Relaxed point defects in Hf3ZrN4 (P63/mmc)

Each is one defect in a periodic cell, named by the atoms that it adds and removes. Nearby atoms may have rearranged, and its site needn't be the most stable one. Unless it was free, the lattice is the bulk crystal's, which may come from another functional.

One interstitial He atom (HeHf42N56Zr14), relaxed in r2SCAN with the lattice free:
113
Lattice="6.3969 5.5398 0 1.5992 -8.3098 0 0 0 -21.2568" pbc="T T T"
Hf 4.798 -2.77 -21.25
N 1.59 -6.456 -19.937
N 3.196 -3.699 -19.946
N 6.403 -3.692 -19.946
N 1.598 -0.935 -19.937
N 4.794 -0.919 -19.946
N 6.397 1.847 -19.947
N 3.209 1.851 -19.937
Hf 1.608 -4.6 -18.655
Hf 4.789 -4.609 -18.659
Hf 6.394 -1.858 -18.659
Hf 3.209 -1.843 -18.659
Hf 1.599 0.923 -18.694
Hf 4.807 0.907 -18.655
Hf 6.378 3.693 -18.655
N 3.2 -5.571 -17.389
N 1.605 -2.783 -17.393
N 4.798 -2.77 -17.396
N 0.026 0.017 -17.389
N 3.171 0.014 -17.389
N 6.382 0.002 -17.393
N 4.806 2.782 -17.393
Zr 1.462 -6.388 -15.949
Zr 3.215 -3.719 -15.949
Zr 6.411 -3.666 -15.949
Zr 1.602 -1.08 -15.949
Zr 4.767 -0.924 -15.949
He 1.599 0.923 -15.949
Zr 6.397 1.847 -15.949
Zr 3.332 1.927 -15.949
N 3.2 -5.571 -14.509
N 1.605 -2.783 -14.505
N 4.798 -2.77 -14.501
N 0.026 0.017 -14.509
N 3.171 0.014 -14.509
N 6.382 0.002 -14.505
N 4.806 2.782 -14.505
Hf 1.609 -4.6 -13.243
Hf 4.789 -4.609 -13.238
Hf 6.394 -1.858 -13.238
Hf 3.209 -1.843 -13.238
Hf 1.599 0.923 -13.204
Hf 4.807 0.907 -13.243
Hf 6.378 3.693 -13.243
N 1.59 -6.456 -11.96
N 3.196 -3.699 -11.952
N 6.403 -3.692 -11.952
N 1.598 -0.935 -11.96
N 4.794 -0.919 -11.952
N 6.397 1.847 -11.951
N 3.209 1.851 -11.96
Hf 3.195 -5.55 -10.624
Hf 1.603 -2.769 -10.635
Hf 4.798 -2.77 -10.648
Hf 0.01 0.002 -10.624
Hf 3.191 0.008 -10.624
Hf 6.396 -0.004 -10.635
Hf 4.795 2.773 -10.635
N 1.595 -4.611 -9.294
N 4.798 -4.61 -9.292
N 3.204 -1.85 -9.292
N 6.391 -1.85 -9.292
N 1.599 0.923 -9.284
N 4.805 0.924 -9.294
N 6.394 3.687 -9.294
Hf 1.605 -6.462 -8.005
Hf 3.199 -3.696 -7.996
Hf 6.399 -3.691 -7.996
Hf 1.596 -0.919 -8.005
Hf 4.795 -0.923 -7.996
Hf 3.197 1.841 -8.005
Hf 6.397 1.847 -7.995
N 1.599 -8.308 -6.756
N 3.2 -5.54 -6.756
N 1.6 -2.77 -6.759
N 4.798 -2.77 -6.759
N 3.197 -0.002 -6.756
N 6.396 0 -6.759
N 4.798 2.77 -6.759
Zr 1.6 -4.616 -5.321
Zr 4.796 -4.616 -5.32
Zr 3.199 -1.846 -5.32
Zr 6.397 -1.848 -5.32
Zr 1.599 0.923 -5.32
Zr 4.798 0.923 -5.321
Zr 6.396 3.693 -5.321
N 1.599 -8.308 -3.885
N 3.2 -5.54 -3.885
N 1.6 -2.77 -3.883
N 4.798 -2.77 -3.882
N 3.197 -0.002 -3.885
N 6.396 0 -3.883
N 4.798 2.77 -3.883
Hf 1.605 -6.462 -2.636
Hf 3.199 -3.696 -2.645
Hf 6.399 -3.691 -2.645
Hf 1.596 -0.919 -2.636
Hf 4.795 -0.923 -2.645
Hf 3.197 1.841 -2.636
Hf 6.397 1.847 -2.646
N 1.599 0.923 -1.357
N 1.595 -4.611 -1.347
N 4.798 -4.61 -1.349
N 3.204 -1.85 -1.349
N 6.391 -1.85 -1.349
N 4.805 0.924 -1.347
N 6.394 3.687 -1.347
Hf 3.195 -5.55 -0.017
Hf 1.603 -2.769 -0.006
Hf 0.01 0.002 -0.017
Hf 3.191 0.007 -0.017
Hf 6.396 -0.004 -0.006
Hf 4.795 2.773 -0.006
